Relaxed structures from a DFT study of the bcc Mo(110) / 3.5 O atoms per nm² / bcc W(110) junction

They can include metastable forms and reference structures, such as a clean host or a free molecule. Learned potentials proposed many of the starting structures, and made any amorphous part.

The stack (Mo40O2W39), relaxed in r2SCAN under constraints:
81
Lattice="7.7401 0 0 2.58 7.2975 0 0 0 34" pbc="T T F"
Mo 3.87 0 6.5
Mo 1.29 0.912 6.5
Mo 6.45 1.824 6.5
Mo 3.87 2.737 6.5
Mo 1.29 3.649 6.5
Mo 6.45 4.561 6.5
Mo 3.87 5.473 6.5
Mo 9.03 6.385 6.5
Mo 0 0 8.722
Mo 5.16 0.912 8.722
Mo 2.58 1.824 8.722
Mo 7.74 2.737 8.722
Mo 5.16 3.649 8.722
Mo 2.58 4.561 8.722
Mo 7.74 5.473 8.722
Mo 5.16 6.385 8.722
Mo 3.869 0.001 10.943
Mo 1.293 0.912 10.95
Mo 6.45 1.824 10.945
Mo 3.867 2.741 10.936
Mo 1.294 3.647 10.946
Mo 6.449 4.558 10.95
Mo 3.871 5.469 10.947
Mo 9.03 6.386 10.94
Mo 5.146 0.93 13.134
Mo 2.583 1.82 13.175
Mo 7.758 2.735 13.189
Mo 5.166 3.647 13.174
Mo 2.586 4.553 13.173
Mo 7.744 5.463 13.165
Mo 5.155 6.368 13.188
Mo 2.591 7.291 13.166
Mo 8.979 6.459 15.266
Mo 1.312 0.902 15.419
Mo 6.47 1.81 15.395
Mo 3.905 2.686 15.363
Mo 6.454 4.538 15.418
Mo 6.458 7.274 15.395
Mo 1.344 3.626 15.466
Mo 3.875 5.413 15.468
O 2.073 5.282 16.714
W 5.197 0.861 17.63
W 2.604 1.828 17.615
W 7.725 2.645 17.625
W 5.152 3.628 17.615
W 7.846 5.387 17.642
W 5.253 6.368 17.626
W 2.627 7.169 17.64
O 3.149 3.754 18.541
W 1.361 3.588 19.816
W 3.905 5.386 19.817
W 1.347 0.819 19.853
W 6.522 1.737 19.875
W 6.519 4.476 19.854
W 9.075 6.322 19.902
W 6.509 7.202 19.875
W 3.989 2.57 19.988
W 5.244 0.795 22.142
W 2.649 1.719 22.12
W 7.82 2.643 22.102
W 5.237 3.549 22.121
W 2.651 4.462 22.108
W 7.81 5.366 22.115
W 5.222 6.28 22.101
W 2.658 7.196 22.115
W 1.366 0.806 24.365
W 6.526 1.718 24.365
W 3.946 2.63 24.365
W 1.366 3.542 24.365
W 6.526 4.454 24.365
W 3.946 5.367 24.365
W 9.106 6.279 24.365
W 6.526 7.191 24.365
W 5.236 0.806 26.611
W 2.656 1.718 26.611
W 7.816 2.63 26.611
W 5.236 3.542 26.611
W 2.656 4.454 26.611
W 7.816 5.367 26.611
W 5.236 6.279 26.611
W 2.656 7.191 26.611

The stack (Mo38O2W40), relaxed in r2SCAN under constraints:
80
Lattice="7.7401 0 0 2.58 7.2975 0 0 0 34" pbc="T T F"
Mo 3.87 0 6.5
Mo 1.29 0.912 6.5
Mo 6.45 1.824 6.5
Mo 3.87 2.737 6.5
Mo 1.29 3.649 6.5
Mo 6.45 4.561 6.5
Mo 3.87 5.473 6.5
Mo 9.03 6.385 6.5
Mo 0 0 8.722
Mo 5.16 0.912 8.722
Mo 2.58 1.824 8.722
Mo 7.74 2.737 8.722
Mo 5.16 3.649 8.722
Mo 2.58 4.561 8.722
Mo 7.74 5.473 8.722
Mo 5.16 6.385 8.722
Mo 1.293 0.907 10.941
Mo 6.444 1.82 10.942
Mo 3.877 2.736 10.942
Mo 1.305 3.659 10.937
Mo 6.445 4.566 10.942
Mo 9.032 6.391 10.942
Mo 3.883 5.482 10.955
Mo 6.448 7.296 10.968
Mo 2.551 1.847 13.118
Mo 7.754 2.746 13.144
Mo 5.145 3.638 13.149
Mo 7.752 5.439 13.119
Mo 10.305 7.287 13.148
Mo 5.108 0.878 13.177
Mo 2.616 4.584 13.191
Mo 5.165 6.39 13.24
O 4.921 0.743 15.343
Mo 1.385 0.813 15.336
Mo 6.604 1.932 15.326
Mo 3.903 2.656 15.335
Mo 1.341 3.683 15.333
Mo 6.391 4.686 15.335
O 5.182 6.401 15.343
Mo 8.967 6.44 15.334
W 5.167 6.389 17.426
W 5.118 0.883 17.486
W 7.754 2.745 17.526
W 5.151 3.644 17.519
W 2.612 4.582 17.482
W 7.75 5.451 17.55
W 10.313 7.289 17.52
W 2.562 1.84 17.55
W 3.87 0 19.74
W 3.879 5.478 19.743
W 1.295 0.911 19.752
W 6.45 1.824 19.752
W 3.88 2.738 19.753
W 1.304 3.658 19.759
W 6.45 4.566 19.751
W 9.035 6.393 19.753
W 0.003 0.001 21.995
W 5.162 0.912 21.991
W 2.585 1.823 21.994
W 7.744 2.738 21.993
W 5.164 3.65 21.995
W 2.583 4.562 21.987
W 7.742 5.477 21.994
W 5.161 6.385 21.991
W 3.875 0.003 24.241
W 1.295 0.915 24.241
W 6.455 1.828 24.241
W 3.875 2.74 24.241
W 1.295 3.652 24.241
W 6.455 4.564 24.241
W 3.875 5.476 24.241
W 9.035 6.389 24.241
W 0.005 0.003 26.487
W 5.165 0.915 26.487
W 2.585 1.828 26.487
W 7.745 2.74 26.487
W 5.165 3.652 26.487
W 2.585 4.564 26.487
W 7.745 5.476 26.487
W 5.165 6.389 26.487

One of the parted halves (Mo7O2W40), relaxed in r2SCAN with the first 16 atoms held:
49
Lattice="7.7401 0 0 2.58 7.2975 0 0 0 34" pbc="T T F"
W 3.871 0.001 24.315
W 1.291 0.913 24.315
W 6.451 1.826 24.315
W 3.871 2.738 24.315
W 1.291 3.65 24.315
W 6.451 4.562 24.315
W 3.871 5.474 24.315
W 9.031 6.387 24.315
W 0.001 0.001 26.561
W 5.161 0.913 26.561
W 2.581 1.826 26.561
W 7.741 2.738 26.561
W 5.161 3.65 26.561
W 2.581 4.562 26.561
W 7.741 5.474 26.561
W 5.161 6.387 26.561
O 2.38 2.722 14.145
O 5.446 5.948 14.282
Mo 6.404 1.848 15.449
Mo 3.881 2.693 15.39
Mo 9.034 3.712 15.363
Mo 6.423 4.47 15.422
Mo 3.846 5.544 15.442
Mo 6.439 7.26 15.389
Mo 8.968 6.373 15.487
W 5.176 0.941 17.578
W 2.604 1.833 17.565
W 7.764 2.716 17.558
W 5.175 3.66 17.582
W 2.575 4.553 17.576
W 7.734 5.493 17.569
W 5.142 6.411 17.571
W 2.587 7.296 17.553
W 1.29 0.909 19.819
W 6.451 1.828 19.824
W 3.862 2.732 19.82
W 9.03 3.655 19.815
W 6.446 4.56 19.825
W 3.87 5.473 19.826
W 9.034 6.393 19.82
W 6.462 7.296 19.828
W 0.004 0.003 22.06
W 5.162 0.915 22.064
W 2.581 1.828 22.061
W 7.744 2.736 22.069
W 5.165 3.652 22.065
W 2.581 4.562 22.062
W 7.743 5.474 22.068
W 5.162 6.388 22.069

One of the parted halves (Mo32O), relaxed in r2SCAN with the first 16 atoms held:
33
Lattice="7.7401 0 0 2.58 7.2975 0 0 0 34" pbc="T T F"
Mo 3.87 0 6.5
Mo 1.29 0.912 6.5
Mo 6.45 1.824 6.5
Mo 3.87 2.737 6.5
Mo 1.29 3.649 6.5
Mo 6.45 4.561 6.5
Mo 3.87 5.473 6.5
Mo 9.03 6.385 6.5
Mo 0 0 8.722
Mo 5.16 0.912 8.722
Mo 2.58 1.824 8.722
Mo 7.74 2.737 8.722
Mo 5.16 3.649 8.722
Mo 2.58 4.561 8.722
Mo 7.74 5.473 8.722
Mo 5.16 6.385 8.722
Mo 6.445 1.828 10.933
Mo 1.292 3.635 10.936
Mo 6.459 7.289 10.935
Mo 1.3 0.904 10.966
Mo 3.865 2.733 10.961
Mo 6.46 4.566 10.961
Mo 3.871 5.469 10.963
Mo 9.039 6.375 10.965
Mo 7.7 0.056 13.107
Mo 5.162 0.872 13.08
Mo 2.584 1.861 13.066
Mo 7.776 2.722 13.081
Mo 5.232 3.545 13.06
Mo 7.705 5.48 13.064
Mo 2.614 4.548 13.153
Mo 5.16 6.347 13.151
O 3.504 5.986 14.285

One of the parted halves (Mo7OW40), relaxed in r2SCAN with the first 16 atoms held:
48
Lattice="7.7401 0 0 2.58 7.2975 0 0 0 34" pbc="T T F"
W 3.871 0.001 24.315
W 1.291 0.913 24.315
W 6.451 1.826 24.315
W 3.871 2.738 24.315
W 1.291 3.65 24.315
W 6.451 4.562 24.315
W 3.871 5.474 24.315
W 9.031 6.387 24.315
W 0.001 0.001 26.561
W 5.161 0.913 26.561
W 2.581 1.826 26.561
W 7.741 2.738 26.561
W 5.161 3.65 26.561
W 2.581 4.562 26.561
W 7.741 5.474 26.561
W 5.161 6.387 26.561
O 5.452 5.982 14.264
Mo 3.844 0.024 15.393
Mo 6.475 4.532 15.418
Mo 3.866 5.508 15.389
Mo 6.389 1.835 15.469
Mo 3.917 2.77 15.471
Mo 9.046 3.716 15.468
Mo 8.991 6.353 15.472
W 2.58 7.293 17.549
W 5.166 0.93 17.579
W 2.586 1.827 17.551
W 7.758 2.719 17.568
W 5.151 3.668 17.569
W 2.568 4.565 17.581
W 7.729 5.49 17.569
W 5.143 6.415 17.573
W 3.875 0.003 19.825
W 1.291 0.915 19.818
W 6.447 1.83 19.819
W 3.862 2.737 19.822
W 9.031 3.657 19.819
W 6.45 4.564 19.829
W 3.87 5.473 19.826
W 9.036 6.396 19.823
W 0.001 0.004 22.061
W 5.161 0.915 22.064
W 2.58 1.828 22.06
W 7.743 2.737 22.074
W 5.163 3.652 22.065
W 2.581 4.564 22.064
W 7.74 5.474 22.066
W 5.16 6.39 22.07

One of the parted halves (Mo32O2), relaxed in r2SCAN with the first 16 atoms held:
34
Lattice="7.7401 0 0 2.58 7.2975 0 0 0 34" pbc="T T F"
Mo 3.87 0 6.5
Mo 1.29 0.912 6.5
Mo 6.45 1.824 6.5
Mo 3.87 2.737 6.5
Mo 1.29 3.649 6.5
Mo 6.45 4.561 6.5
Mo 3.87 5.473 6.5
Mo 9.03 6.385 6.5
Mo 0 0 8.722
Mo 5.16 0.912 8.722
Mo 2.58 1.824 8.722
Mo 7.74 2.737 8.722
Mo 5.16 3.649 8.722
Mo 2.58 4.561 8.722
Mo 7.74 5.473 8.722
Mo 5.16 6.385 8.722
Mo 6.466 1.829 10.937
Mo 6.434 4.556 10.937
Mo 1.291 0.915 10.959
Mo 3.882 2.715 10.95
Mo 9.018 3.67 10.95
Mo 3.869 5.47 10.959
Mo 9.03 6.397 10.968
Mo 6.45 7.285 10.968
Mo 7.65 0.021 13.133
Mo 5.116 0.977 13.146
Mo 2.49 1.884 13.102
Mo 7.726 2.693 13.07
Mo 5.174 3.692 13.07
Mo 2.67 4.501 13.102
Mo 7.785 5.408 13.147
Mo 5.25 6.364 13.133
O 3.497 0.551 14.284
O 9.403 5.834 14.284

One of the parted halves (Mo7W40), relaxed in r2SCAN with the first 16 atoms held:
47
Lattice="7.7401 0 0 2.58 7.2975 0 0 0 34" pbc="T T F"
W 3.871 0.001 24.315
W 1.291 0.913 24.315
W 6.451 1.826 24.315
W 3.871 2.738 24.315
W 1.291 3.65 24.315
W 6.451 4.562 24.315
W 3.871 5.474 24.315
W 9.031 6.387 24.315
W 0.001 0.001 26.561
W 5.161 0.913 26.561
W 2.581 1.826 26.561
W 7.741 2.738 26.561
W 5.161 3.65 26.561
W 2.581 4.562 26.561
W 7.741 5.474 26.561
W 5.161 6.387 26.561
Mo 6.426 1.849 15.458
Mo 3.92 2.778 15.471
Mo 9.021 3.686 15.456
Mo 6.45 4.567 15.463
Mo 3.881 5.445 15.455
Mo 8.981 6.353 15.471
Mo 6.475 7.282 15.457
W 0.006 0.007 17.56
W 5.16 0.917 17.555
W 2.575 1.827 17.561
W 7.756 2.721 17.574
W 5.161 3.654 17.585
W 2.581 4.566 17.558
W 7.74 5.477 17.585
W 5.145 6.41 17.574
W 3.874 0.001 19.824
W 1.291 0.916 19.821
W 6.448 1.831 19.824
W 3.864 2.735 19.817
W 9.029 3.656 19.824
W 6.451 4.565 19.836
W 3.873 5.473 19.824
W 9.038 6.394 19.817
W 0.001 0.003 22.062
W 5.161 0.915 22.064
W 2.581 1.827 22.062
W 7.743 2.737 22.071
W 5.162 3.652 22.069
W 2.581 4.564 22.064
W 7.74 5.475 22.07
W 5.16 6.391 22.071

One of the parted halves (Mo31O2), relaxed in r2SCAN with the first 16 atoms held:
33
Lattice="7.7401 0 0 2.58 7.2975 0 0 0 34" pbc="T T F"
Mo 3.87 0 6.5
Mo 1.29 0.912 6.5
Mo 6.45 1.824 6.5
Mo 3.87 2.737 6.5
Mo 1.29 3.649 6.5
Mo 6.45 4.561 6.5
Mo 3.87 5.473 6.5
Mo 9.03 6.385 6.5
Mo 0 0 8.722
Mo 5.16 0.912 8.722
Mo 2.58 1.824 8.722
Mo 7.74 2.737 8.722
Mo 5.16 3.649 8.722
Mo 2.58 4.561 8.722
Mo 7.74 5.473 8.722
Mo 5.16 6.385 8.722
Mo 6.474 1.795 10.947
Mo 9.034 3.663 10.943
Mo 6.426 4.548 10.943
Mo 6.435 7.266 10.943
Mo 1.289 0.925 10.966
Mo 3.881 2.716 10.953
Mo 3.845 5.508 10.965
Mo 8.998 6.366 10.957
Mo 2.658 1.847 13.01
Mo 5.17 0.951 13.121
Mo 7.778 2.684 13.06
Mo 5.184 3.738 13.084
Mo 2.577 4.509 13.141
Mo 7.721 5.51 13.121
Mo 5.222 6.369 13.06
O 6.182 2.256 14.212
O 9.235 5.529 14.343

One of the parted halves (Mo8W40), relaxed in r2SCAN with the first 16 atoms held:
48
Lattice="7.7401 0 0 2.58 7.2975 0 0 0 34" pbc="T T F"
W 3.871 0.001 24.315
W 1.291 0.913 24.315
W 6.451 1.826 24.315
W 3.871 2.738 24.315
W 1.291 3.65 24.315
W 6.451 4.562 24.315
W 3.871 5.474 24.315
W 9.031 6.387 24.315
W 0.001 0.001 26.561
W 5.161 0.913 26.561
W 2.581 1.826 26.561
W 7.741 2.738 26.561
W 5.161 3.65 26.561
W 2.581 4.562 26.561
W 7.741 5.474 26.561
W 5.161 6.387 26.561
Mo 3.872 0.002 15.428
Mo 1.291 0.914 15.428
Mo 6.452 1.827 15.428
Mo 3.871 2.738 15.428
Mo 1.292 3.65 15.428
Mo 6.452 4.563 15.428
Mo 3.872 5.475 15.428
Mo 9.031 6.387 15.428
W 0.002 0.002 17.565
W 5.161 0.914 17.566
W 2.581 1.826 17.565
W 7.741 2.738 17.566
W 5.162 3.651 17.565
W 2.582 4.562 17.565
W 7.742 5.475 17.565
W 5.162 6.387 17.566
W 3.871 0.002 19.822
W 1.291 0.914 19.821
W 6.451 1.826 19.822
W 3.872 2.738 19.822
W 1.291 3.65 19.822
W 6.452 4.563 19.822
W 3.872 5.474 19.822
W 9.032 6.387 19.822
W 0.001 0.001 22.067
W 5.161 0.914 22.067
W 2.581 1.826 22.067
W 7.742 2.738 22.067
W 5.161 3.65 22.067
W 2.581 4.562 22.067
W 7.741 5.475 22.067
W 5.161 6.387 22.067

One of the parted halves (Mo7O2W40), relaxed in r2SCAN with the first 16 atoms held:
49
Lattice="7.7401 0 0 2.58 7.2975 0 0 0 34" pbc="T T F"
W 3.871 0.001 24.315
W 1.291 0.913 24.315
W 6.451 1.826 24.315
W 3.871 2.738 24.315
W 1.291 3.65 24.315
W 6.451 4.562 24.315
W 3.871 5.474 24.315
W 9.031 6.387 24.315
W 0.001 0.001 26.561
W 5.161 0.913 26.561
W 2.581 1.826 26.561
W 7.741 2.738 26.561
W 5.161 3.65 26.561
W 2.581 4.562 26.561
W 7.741 5.474 26.561
W 5.161 6.387 26.561
O 5.644 0.343 14.251
O 5.46 6.023 14.253
Mo 3.897 0.105 15.288
Mo 6.331 1.858 15.409
Mo 6.471 4.527 15.429
Mo 3.904 5.523 15.381
Mo 9.077 6.257 15.441
Mo 3.831 2.846 15.496
Mo 9.012 3.689 15.458
W 7.74 0.002 17.532
W 5.163 0.933 17.566
W 2.577 1.818 17.554
W 7.751 2.726 17.573
W 5.149 3.674 17.577
W 2.561 4.559 17.607
W 7.72 5.489 17.559
W 5.14 6.416 17.577
W 3.873 0.003 19.826
W 1.288 0.914 19.819
W 6.45 1.832 19.816
W 3.864 2.733 19.824
W 9.029 3.656 19.823
W 6.453 4.565 19.832
W 3.871 5.473 19.822
W 9.033 6.399 19.818
W 0.001 0.002 22.059
W 5.161 0.914 22.063
W 2.579 1.826 22.061
W 7.741 2.736 22.071
W 5.162 3.652 22.065
W 2.579 4.562 22.064
W 7.74 5.475 22.067
W 5.159 6.389 22.067

One of the parted halves (Mo31O), relaxed in r2SCAN with the first 16 atoms held:
32
Lattice="7.7401 0 0 2.58 7.2975 0 0 0 34" pbc="T T F"
Mo 3.87 0 6.5
Mo 1.29 0.912 6.5
Mo 6.45 1.824 6.5
Mo 3.87 2.737 6.5
Mo 1.29 3.649 6.5
Mo 6.45 4.561 6.5
Mo 3.87 5.473 6.5
Mo 9.03 6.385 6.5
Mo 0 0 8.722
Mo 5.16 0.912 8.722
Mo 2.58 1.824 8.722
Mo 7.74 2.737 8.722
Mo 5.16 3.649 8.722
Mo 2.58 4.561 8.722
Mo 7.74 5.473 8.722
Mo 5.16 6.385 8.722
Mo 6.472 1.791 10.94
Mo 1.301 3.652 10.941
Mo 6.443 7.284 10.941
Mo 1.296 0.925 10.972
Mo 3.889 2.726 10.957
Mo 6.458 4.54 10.957
Mo 3.844 5.506 10.951
Mo 9.021 6.384 10.971
Mo 2.628 1.868 13.031
Mo 2.554 4.491 13.035
Mo 7.687 5.441 13.033
Mo 5.229 6.384 13.033
Mo 5.177 0.875 13.115
Mo 7.771 2.712 13.121
Mo 5.142 3.678 13.082
O 6.174 2.212 14.217

One of the parted halves (Mo8OW40), relaxed in r2SCAN with the first 16 atoms held:
49
Lattice="7.7401 0 0 2.58 7.2975 0 0 0 34" pbc="T T F"
W 3.871 0.001 24.315
W 1.291 0.913 24.315
W 6.451 1.826 24.315
W 3.871 2.738 24.315
W 1.291 3.65 24.315
W 6.451 4.562 24.315
W 3.871 5.474 24.315
W 9.031 6.387 24.315
W 0.001 0.001 26.561
W 5.161 0.913 26.561
W 2.581 1.826 26.561
W 7.741 2.738 26.561
W 5.161 3.65 26.561
W 2.581 4.562 26.561
W 7.741 5.474 26.561
W 5.161 6.387 26.561
O 7.367 3.266 14.215
Mo 1.366 0.813 15.446
Mo 6.492 1.82 15.356
Mo 3.84 2.746 15.442
Mo 1.284 3.609 15.357
Mo 6.408 4.621 15.398
Mo 3.875 5.434 15.422
Mo 9.036 6.421 15.442
Mo 6.491 7.283 15.422
W 5.163 0.903 17.581
W 2.589 1.828 17.562
W 7.746 2.73 17.554
W 5.167 3.64 17.556
W 2.59 4.556 17.581
W 7.752 5.468 17.556
W 5.162 6.385 17.581
W 2.579 7.294 17.561
W 3.874 0.003 19.819
W 1.291 0.914 19.824
W 6.451 1.822 19.821
W 3.873 2.738 19.827
W 1.295 3.65 19.82
W 6.455 4.559 19.818
W 3.869 5.473 19.819
W 9.032 6.386 19.827
W 0.002 0 22.065
W 5.162 0.913 22.068
W 2.582 1.825 22.065
W 7.741 2.738 22.067
W 5.163 3.651 22.064
W 2.581 4.562 22.068
W 7.741 5.474 22.064
W 5.162 6.385 22.071
